Relaxed structures from a DFT study of EtCOOH adsorbed on β-Si3N4(0001) with 6.0 NH2 and 6.0 NH per nm²

They can include metastable forms and reference structures, such as a clean host or a free molecule. Learned potentials proposed many of the starting structures, and made any amorphous part.

A slab (C3H51N69O2Si45), relaxed in r2SCAN+rVV10 with the first 60 atoms held:
170
Lattice="13.1581 0 0 -6.5791 11.3953 0 0 0 30" pbc="T T F"
H 10.907 0.976 5
H 6.859 1.361 5
H 1.971 1.461 5
H 4.328 4.775 5
H 0.28 5.159 5
H 8.55 5.26 5
H -2.251 8.573 5
H 6.859 8.957 5
H 1.971 9.058 5
H 4.546 1.866 5.36
H -0.657 2.727 5.36
H 9.268 3.005 5.359
H -2.033 5.664 5.36
H 5.922 6.525 5.36
H 2.689 6.803 5.359
H 4.546 9.463 5.36
H -0.657 10.323 5.36
H -3.89 10.602 5.359
N 8.772 0 6.197
Si 10.487 0.212 6.197
Si 7.731 1.379 6.197
Si 1.52 2.207 6.197
N -0.203 2.392 6.197
N 4.609 2.426 6.197
N 8.752 2.779 6.197
N 2.193 3.798 6.197
Si 3.908 4.011 6.197
Si 1.152 5.177 6.197
Si 8.099 6.006 6.197
N -1.97 6.225 6.197
N 6.376 6.191 6.197
N 2.173 6.577 6.197
N -4.386 7.597 6.197
Si -2.672 7.809 6.197
Si 7.731 8.975 6.197
Si 1.52 9.804 6.197
N -0.203 9.989 6.197
N 4.609 10.023 6.197
N -4.406 10.375 6.197
N 4.386 0 7.649
N 10.985 1.02 7.649
N 1.97 1.372 7.649
N 6.782 1.406 7.649
Si 5.059 1.591 7.649
Si -1.152 2.42 7.649
Si 9.251 3.586 7.649
N -2.193 3.799 7.649
N 4.406 4.818 7.649
N 0.203 5.205 7.649
N 8.549 5.171 7.649
Si -1.52 5.389 7.649
Si 5.427 6.218 7.649
Si 2.672 7.384 7.649
N 4.386 7.597 7.649
N -2.173 8.617 7.649
N 1.97 8.969 7.649
N 6.782 9.003 7.649
Si 5.059 9.188 7.649
Si -1.152 10.017 7.649
Si -3.908 11.183 7.649
Si 10.494 0.2 9.103
Si 7.742 1.388 9.099
Si 1.505 2.207 9.101
N -0.22 2.389 9.098
N 4.615 2.414 9.095
N 8.759 2.793 9.095
N 2.191 3.797 9.126
Si 3.911 4.002 9.103
Si 1.159 5.189 9.102
Si 8.084 6.006 9.103
N -1.963 6.211 9.095
N 6.359 6.189 9.097
N 2.182 6.59 9.094
N -4.387 7.597 9.13
Si -2.666 7.796 9.101
Si 7.738 8.988 9.103
Si 1.507 9.804 9.101
N -0.219 9.988 9.095
N 4.619 10.011 9.096
N -4.397 10.389 9.096
N 2.195 11.394 9.127
Si 5.081 1.586 10.547
N 10.983 1.004 10.558
N 1.952 1.374 10.558
N 6.798 1.409 10.552
Si -1.167 2.406 10.56
Si 9.245 3.603 10.556
N 4.403 4.804 10.557
N 0.216 5.217 10.553
N 8.531 5.176 10.558
Si -1.502 5.384 10.557
Si 5.415 6.205 10.56
Si 2.671 7.4 10.555
N 4.389 7.599 10.65
N -2.172 8.6 10.556
N 1.953 8.973 10.554
N 6.797 9.023 10.56
Si 5.076 9.187 10.559
Si -1.162 10.002 10.555
Si -3.909 11.198 10.556
N 4.389 0 10.653
N -2.194 3.798 10.65
N -0.163 2.405 11.944
N 4.587 2.472 11.924
N 8.746 2.729 11.938
N 6.418 6.206 11.945
N -2.012 6.25 11.938
N 2.174 6.526 11.933
N -0.158 10.009 11.938
N 4.565 10.055 11.94
N -4.386 10.318 11.948
Si 10.473 0.23 12.025
Si 7.726 1.362 12.013
Si 1.53 2.228 12.008
Si 3.896 4.034 12.027
Si 1.141 5.167 12.021
Si 8.115 6.005 12.024
Si -2.682 7.816 12.016
Si 7.722 8.959 12.024
Si 1.539 9.8 12.02
N 2.193 3.801 12.159
N 8.771 7.596 12.182
N 2.186 11.391 12.177
H 9.503 2.677 12.62
H -0.51 3.058 12.646
H -2.408 5.617 12.631
H 2.918 6.495 12.628
H 6.071 6.87 12.636
H 4.162 9.422 12.629
H -3.592 10.195 12.58
H -0.512 10.666 12.63
H 4.466 1.853 12.713
H 1.928 0.371 13.373
N 10.87 1.133 13.44
N 6.733 1.32 13.441
N 0.161 5.102 13.431
N 8.687 5.181 13.431
N -2.246 8.727 13.424
N 6.724 8.896 13.43
N 2.098 8.974 13.428
N 1.913 1.382 13.496
N 4.304 4.893 13.459
H 8.389 4.227 13.575
H -0.477 5.869 13.581
H 1.788 8.026 13.583
H -1.262 8.906 13.568
H 6.07 9.653 13.572
H 11.83 1.345 13.666
H 6.244 2.174 13.669
H 5.265 5.115 13.665
H 2.752 1.687 13.973
H 10.381 0.826 14.27
H 7.24 0.992 14.253
H 3.763 4.666 14.282
H 0.679 4.867 14.271
H 8.642 5.717 14.286
H -2.688 8.407 14.274
H 7.221 8.681 14.284
H 2.082 9.515 14.281
H 0.855 1.723 14.622
O 0.13 1.935 15.343
H 10.895 3.144 15.543
H -1.674 4.798 15.536
O 1.495 3.654 15.807
C 0.451 3.046 15.985
C -1.886 3.944 16.181
C -0.629 3.499 16.935
H 10.488 4.23 16.883
H -0.227 4.31 17.54
H -0.876 2.662 17.594

A slab (C3H51N69O2Si45), relaxed in r2SCAN+rVV10 with the first 60 atoms held:
170
Lattice="13.1581 0 0 -6.5791 11.3953 0 0 0 30" pbc="T T F"
H 10.907 0.976 5
H 6.859 1.361 5
H 1.971 1.461 5
H 4.328 4.775 5
H 0.28 5.159 5
H 8.55 5.26 5
H -2.251 8.573 5
H 6.859 8.957 5
H 1.971 9.058 5
H 4.546 1.866 5.36
H -0.657 2.727 5.36
H 9.268 3.005 5.359
H -2.033 5.664 5.36
H 5.922 6.525 5.36
H 2.689 6.803 5.359
H 4.546 9.463 5.36
H -0.657 10.323 5.36
H -3.89 10.602 5.359
N 8.772 0 6.197
Si 10.487 0.212 6.197
Si 7.731 1.379 6.197
Si 1.52 2.207 6.197
N -0.203 2.392 6.197
N 4.609 2.426 6.197
N 8.752 2.779 6.197
N 2.193 3.798 6.197
Si 3.908 4.011 6.197
Si 1.152 5.177 6.197
Si 8.099 6.006 6.197
N -1.97 6.225 6.197
N 6.376 6.191 6.197
N 2.173 6.577 6.197
N -4.386 7.597 6.197
Si -2.672 7.809 6.197
Si 7.731 8.975 6.197
Si 1.52 9.804 6.197
N -0.203 9.989 6.197
N 4.609 10.023 6.197
N -4.406 10.375 6.197
N 4.386 0 7.649
N 10.985 1.02 7.649
N 1.97 1.372 7.649
N 6.782 1.406 7.649
Si 5.059 1.591 7.649
Si -1.152 2.42 7.649
Si 9.251 3.586 7.649
N -2.193 3.799 7.649
N 4.406 4.818 7.649
N 0.203 5.205 7.649
N 8.549 5.171 7.649
Si -1.52 5.389 7.649
Si 5.427 6.218 7.649
Si 2.672 7.384 7.649
N 4.386 7.597 7.649
N -2.173 8.617 7.649
N 1.97 8.969 7.649
N 6.782 9.003 7.649
Si 5.059 9.188 7.649
Si -1.152 10.017 7.649
Si -3.908 11.183 7.649
N 8.774 0 9.13
Si 10.493 0.201 9.103
Si 7.739 1.39 9.102
Si 1.505 2.208 9.102
N -0.22 2.39 9.096
N 4.619 2.414 9.095
N 8.761 2.792 9.095
N 2.192 3.797 9.128
Si 3.912 3.998 9.102
Si 1.159 5.188 9.101
Si 8.087 6.007 9.101
N -1.962 6.212 9.094
N 6.361 6.192 9.096
N 2.18 6.59 9.094
N -4.387 7.599 9.128
Si -2.664 7.798 9.103
Si 7.738 8.987 9.101
Si 1.506 9.805 9.102
N -0.218 9.988 9.095
N 4.617 10.009 9.097
N -4.4 10.39 9.095
N 4.392 0.003 10.645
N 10.993 0.999 10.559
N 1.954 1.376 10.555
N 6.798 1.418 10.556
Si 5.08 1.59 10.556
Si -1.163 2.408 10.559
Si 9.246 3.603 10.557
N 4.404 4.801 10.556
N 0.215 5.215 10.554
N 8.536 5.178 10.552
Si -1.504 5.386 10.556
Si 5.414 6.201 10.555
Si 2.664 7.399 10.557
N -2.168 8.601 10.557
N 1.954 8.974 10.556
N 6.791 9.017 10.561
Si 5.069 9.181 10.557
Si -1.161 10.004 10.557
Si -3.904 11.203 10.552
N -2.193 3.798 10.651
N 4.385 7.593 10.654
N -0.155 2.417 11.94
N 4.571 2.457 11.938
N 8.751 2.726 11.938
N 6.43 6.195 11.93
N -2.007 6.256 11.938
N 2.167 6.525 11.938
N -0.161 10.006 11.943
N 4.56 10.04 11.948
N -4.384 10.32 11.932
Si 10.475 0.226 12.022
Si 7.724 1.363 12.021
Si 1.541 2.209 12.019
Si 3.899 4.025 12.024
Si 1.141 5.16 12.018
Si 8.126 6.002 12.023
Si -2.678 7.825 12.024
Si 7.745 8.96 12.001
Si 1.533 9.803 12.021
N 2.193 3.8 12.179
N -4.386 7.596 12.163
N 2.192 11.392 12.183
H 4.163 1.825 12.626
H 9.501 2.693 12.626
H -0.492 3.098 12.62
H -2.42 5.622 12.621
H 2.924 6.482 12.619
H 4.101 9.412 12.61
H -3.616 10.258 12.601
H -0.506 10.672 12.633
H 6.006 6.697 12.7
N 10.919 1.124 13.429
N 6.726 1.291 13.43
N 2.111 1.38 13.422
N 4.312 4.921 13.436
N 0.143 5.085 13.427
N 8.711 5.195 13.423
N -2.282 8.717 13.447
N 2.108 8.973 13.425
H 6.082 9.783 13.4
N 6.794 9.059 13.485
H 1.826 0.421 13.553
H 11.897 1.343 13.556
H 6.065 2.041 13.575
H 8.419 4.253 13.629
H -0.52 5.833 13.574
H 1.792 8.025 13.568
H -1.312 8.911 13.643
H 5.267 5.128 13.68
H 8.836 5.769 14.244
H 7.443 9.315 14.229
H 10.495 0.802 14.287
H 7.216 1.058 14.282
H 2.064 1.907 14.282
H 3.761 4.726 14.258
H 0.631 4.85 14.279
H -2.785 8.419 14.274
H 2.061 9.511 14.279
H 6.315 7.852 14.4
O 6.118 7.058 15.046
O 8.23 7.465 15.695
C 7.209 6.8 15.751
H 6.655 4.777 15.997
H 9.113 4.909 16.583
C 7.056 5.578 16.625
C 8.344 5.165 17.313
H 6.267 5.801 17.351
H 8.735 5.976 17.925
H 8.178 4.296 17.951

A slab (C3H51N69O2Si45), relaxed in r2SCAN+rVV10 with the first 60 atoms held:
170
Lattice="13.1581 0 0 -6.5791 11.3953 0 0 0 30" pbc="T T F"
H 10.907 0.976 5
H 6.859 1.361 5
H 1.971 1.461 5
H 4.328 4.775 5
H 0.28 5.159 5
H 8.55 5.26 5
H -2.251 8.573 5
H 6.859 8.957 5
H 1.971 9.058 5
H 4.546 1.866 5.36
H -0.657 2.727 5.36
H 9.268 3.005 5.359
H -2.033 5.664 5.36
H 5.922 6.525 5.36
H 2.689 6.803 5.359
H 4.546 9.463 5.36
H -0.657 10.323 5.36
H -3.89 10.602 5.359
N 8.772 0 6.197
Si 10.487 0.212 6.197
Si 7.731 1.379 6.197
Si 1.52 2.207 6.197
N -0.203 2.392 6.197
N 4.609 2.426 6.197
N 8.752 2.779 6.197
N 2.193 3.798 6.197
Si 3.908 4.011 6.197
Si 1.152 5.177 6.197
Si 8.099 6.006 6.197
N -1.97 6.225 6.197
N 6.376 6.191 6.197
N 2.173 6.577 6.197
N -4.386 7.597 6.197
Si -2.672 7.809 6.197
Si 7.731 8.975 6.197
Si 1.52 9.804 6.197
N -0.203 9.989 6.197
N 4.609 10.023 6.197
N -4.406 10.375 6.197
N 4.386 0 7.649
N 10.985 1.02 7.649
N 1.97 1.372 7.649
N 6.782 1.406 7.649
Si 5.059 1.591 7.649
Si -1.152 2.42 7.649
Si 9.251 3.586 7.649
N -2.193 3.799 7.649
N 4.406 4.818 7.649
N 0.203 5.205 7.649
N 8.549 5.171 7.649
Si -1.52 5.389 7.649
Si 5.427 6.218 7.649
Si 2.672 7.384 7.649
N 4.386 7.597 7.649
N -2.173 8.617 7.649
N 1.97 8.969 7.649
N 6.782 9.003 7.649
Si 5.059 9.188 7.649
Si -1.152 10.017 7.649
Si -3.908 11.183 7.649
N 8.772 0.002 9.126
Si 10.492 0.202 9.101
Si 7.738 1.391 9.103
Si 1.506 2.208 9.102
N -0.219 2.393 9.094
N 4.62 2.413 9.098
N 8.758 2.794 9.095
N 2.195 3.798 9.126
Si 3.915 3.998 9.101
Si 1.157 5.184 9.103
Si 8.085 6.006 9.103
N -1.961 6.211 9.097
N 6.359 6.192 9.095
N 2.181 6.588 9.095
N -4.386 7.596 9.13
Si -2.664 7.796 9.103
Si 7.74 8.987 9.101
Si 1.506 9.809 9.099
N -0.219 9.987 9.095
N 4.618 10.011 9.095
N -4.397 10.388 9.095
Si 2.665 7.405 10.547
N 10.99 1.004 10.554
N 1.954 1.376 10.553
N 6.797 1.414 10.557
Si 5.079 1.585 10.56
Si -1.166 2.412 10.555
Si 9.242 3.601 10.559
N 10.961 3.801 10.65
N 4.414 4.802 10.557
N 0.217 5.209 10.557
N 8.524 5.174 10.559
Si -1.502 5.386 10.56
Si 5.415 6.211 10.556
N -2.169 8.598 10.557
N 1.96 8.98 10.551
N 6.796 9.014 10.555
Si 5.077 9.188 10.555
Si -1.164 10.003 10.556
Si -3.911 11.2 10.556
N 4.388 -0.001 10.65
N 4.384 7.6 10.652
N -0.16 2.421 11.932
N 4.577 2.456 11.943
N 8.744 2.725 11.94
N 6.417 6.24 11.947
N -2.004 6.254 11.945
N 2.146 6.533 11.923
N -0.157 10.006 11.937
N 4.568 10.053 11.938
N -4.405 10.325 11.937
Si 10.479 0.232 12.02
Si 7.72 1.359 12.027
Si 1.534 2.202 12.02
Si 3.886 4.011 12.008
Si 1.138 5.154 12.028
Si 8.117 6.007 12.023
Si -2.678 7.824 12.024
Si 7.73 8.963 12.015
Si 1.537 9.808 12.013
N 2.192 3.796 12.159
N -4.384 7.596 12.181
N 2.199 11.392 12.176
H 9.494 2.694 12.63
H -0.503 3.084 12.626
H -2.405 5.622 12.637
H 6.127 6.99 12.578
H 4.173 9.418 12.628
H -3.658 10.295 12.629
H -0.49 10.691 12.618
H 4.195 1.83 12.651
H 2.748 6.731 12.711
N 10.915 1.13 13.427
N 6.739 1.243 13.437
N 2.066 1.38 13.437
N 8.671 5.173 13.43
H 5.292 5.3 13.364
N -2.251 8.733 13.431
N 6.723 8.886 13.422
N 2.072 8.97 13.44
N 4.43 4.773 13.491
N 0.192 5.076 13.461
H 1.719 0.44 13.567
H 11.89 1.339 13.58
H 8.341 4.229 13.571
H -1.275 8.949 13.572
H 6.072 9.646 13.563
H 6.067 1.954 13.681
H -0.478 5.8 13.668
H 1.582 8.115 13.666
H 3.741 5.332 13.979
H 10.454 0.85 14.28
H 7.231 0.929 14.262
H 1.94 1.944 14.271
H 0.67 4.732 14.284
H 8.608 5.712 14.283
H -2.687 8.417 14.285
H 7.221 8.668 14.274
H 2.101 9.571 14.253
H 4.647 3.688 14.606
H 4.11 0.026 15.183
O 4.753 2.908 15.296
O 2.614 3.418 15.728
C 3.584 2.688 15.87
C 4.399 0.292 16.201
H 5.455 0.561 16.184
C 3.552 1.445 16.727
H 2.504 1.163 16.834
H -2.299 10.808 16.836
H 3.894 1.743 17.725

A slab (C3H51N69O2Si45), relaxed in r2SCAN+rVV10 with the first 60 atoms held:
170
Lattice="13.1581 0 0 -6.5791 11.3953 0 0 0 30" pbc="T T F"
H 10.907 0.976 5
H 6.859 1.361 5
H 1.971 1.461 5
H 4.328 4.775 5
H 0.28 5.159 5
H 8.55 5.26 5
H -2.251 8.573 5
H 6.859 8.957 5
H 1.971 9.058 5
H 4.546 1.866 5.36
H -0.657 2.727 5.36
H 9.268 3.005 5.359
H -2.033 5.664 5.36
H 5.922 6.525 5.36
H 2.689 6.803 5.359
H 4.546 9.463 5.36
H -0.657 10.323 5.36
H -3.89 10.602 5.359
N 8.772 0 6.197
Si 10.487 0.212 6.197
Si 7.731 1.379 6.197
Si 1.52 2.207 6.197
N -0.203 2.392 6.197
N 4.609 2.426 6.197
N 8.752 2.779 6.197
N 2.193 3.798 6.197
Si 3.908 4.011 6.197
Si 1.152 5.177 6.197
Si 8.099 6.006 6.197
N -1.97 6.225 6.197
N 6.376 6.191 6.197
N 2.173 6.577 6.197
N -4.386 7.597 6.197
Si -2.672 7.809 6.197
Si 7.731 8.975 6.197
Si 1.52 9.804 6.197
N -0.203 9.989 6.197
N 4.609 10.023 6.197
N -4.406 10.375 6.197
N 4.386 0 7.649
N 10.985 1.02 7.649
N 1.97 1.372 7.649
N 6.782 1.406 7.649
Si 5.059 1.591 7.649
Si -1.152 2.42 7.649
Si 9.251 3.586 7.649
N -2.193 3.799 7.649
N 4.406 4.818 7.649
N 0.203 5.205 7.649
N 8.549 5.171 7.649
Si -1.52 5.389 7.649
Si 5.427 6.218 7.649
Si 2.672 7.384 7.649
N 4.386 7.597 7.649
N -2.173 8.617 7.649
N 1.97 8.969 7.649
N 6.782 9.003 7.649
Si 5.059 9.188 7.649
Si -1.152 10.017 7.649
Si -3.908 11.183 7.649
Si 10.491 0.202 9.101
Si 7.737 1.39 9.103
Si 1.505 2.209 9.102
N -0.22 2.393 9.095
N 4.617 2.414 9.095
N 8.76 2.791 9.094
N 2.192 3.799 9.13
Si 3.913 3.999 9.102
Si 1.158 5.189 9.103
Si 8.086 6.007 9.101
N -1.96 6.211 9.096
N 6.36 6.19 9.094
N 2.182 6.591 9.096
N -4.385 7.597 9.128
Si -2.664 7.796 9.101
Si 7.74 8.986 9.101
Si 1.506 9.805 9.101
N -0.219 9.987 9.095
N 4.615 10.01 9.096
N -4.4 10.39 9.095
N 2.192 11.394 9.128
N 4.38 0.003 10.646
N 10.985 1.004 10.553
N 1.951 1.38 10.557
N 6.794 1.419 10.557
Si 5.075 1.589 10.558
Si -1.165 2.407 10.558
Si 9.245 3.601 10.556
N 4.409 4.802 10.556
N 0.217 5.223 10.559
N 8.534 5.176 10.554
Si -1.505 5.386 10.559
Si 5.419 6.204 10.557
Si 2.673 7.396 10.557
N -2.169 8.601 10.556
N 1.954 8.969 10.56
N 6.797 9.01 10.554
Si 5.08 9.186 10.555
Si -1.171 10.01 10.552
Si -3.917 11.201 10.557
N -2.194 3.799 10.651
N 4.39 7.598 10.655
N -0.157 2.418 11.938
N 4.574 2.454 11.943
N 8.741 2.732 11.938
N 6.423 6.21 11.939
N -2.016 6.254 11.94
N 2.185 6.524 11.948
N -0.166 10.034 11.933
N 4.579 10.068 11.932
N -4.414 10.326 11.938
Si 10.475 0.238 12.024
Si 7.719 1.366 12.025
Si 1.537 2.209 12.022
Si 3.902 4.022 12.021
Si 1.147 5.16 12.022
Si 8.118 6.005 12.018
Si -2.684 7.826 12.019
Si 7.722 8.959 12.02
Si 1.526 9.824 12
N 8.773 0.001 12.16
N 2.196 3.799 12.183
N 8.771 7.595 12.178
H 4.172 1.822 12.635
H 9.497 2.692 12.621
H -0.502 3.087 12.625
H -2.437 5.621 12.62
H 2.963 6.435 12.605
H 6.082 6.888 12.62
H -3.662 10.285 12.625
H -0.495 10.733 12.601
H 4.36 9.45 12.702
N 10.879 1.152 13.422
N 6.752 1.259 13.448
N 2.097 1.379 13.431
N 4.333 4.935 13.425
N 0.146 5.096 13.428
N 8.683 5.178 13.427
H 1.68 7.966 13.387
N -2.252 8.736 13.422
N 6.735 8.867 13.432
N 1.921 8.952 13.483
H 1.784 0.43 13.573
H 11.839 1.38 13.625
H 8.366 4.231 13.576
H 5.312 5.136 13.567
H -0.532 5.834 13.555
H -1.28 8.971 13.552
H 6.1 2 13.653
H 6.105 9.615 13.678
H 10.318 0.982 14.244
H 1.349 9.364 14.22
H 7.257 0.954 14.272
H 2.052 1.917 14.285
H 3.892 4.624 14.279
H 0.638 4.892 14.287
H 8.64 5.72 14.279
H -2.683 8.43 14.282
H 7.208 8.519 14.253
H 3.176 9.21 14.41
O 3.924 9.471 15.093
H 6.212 11.264 15.502
O 2.399 11.01 15.682
C 3.503 10.501 15.806
H 6.184 9.71 16.332
C 5.969 10.772 16.447
C 4.51 10.996 16.818
H 10.87 0.655 16.994
H 6.627 11.176 17.217
H 4.275 10.478 17.755
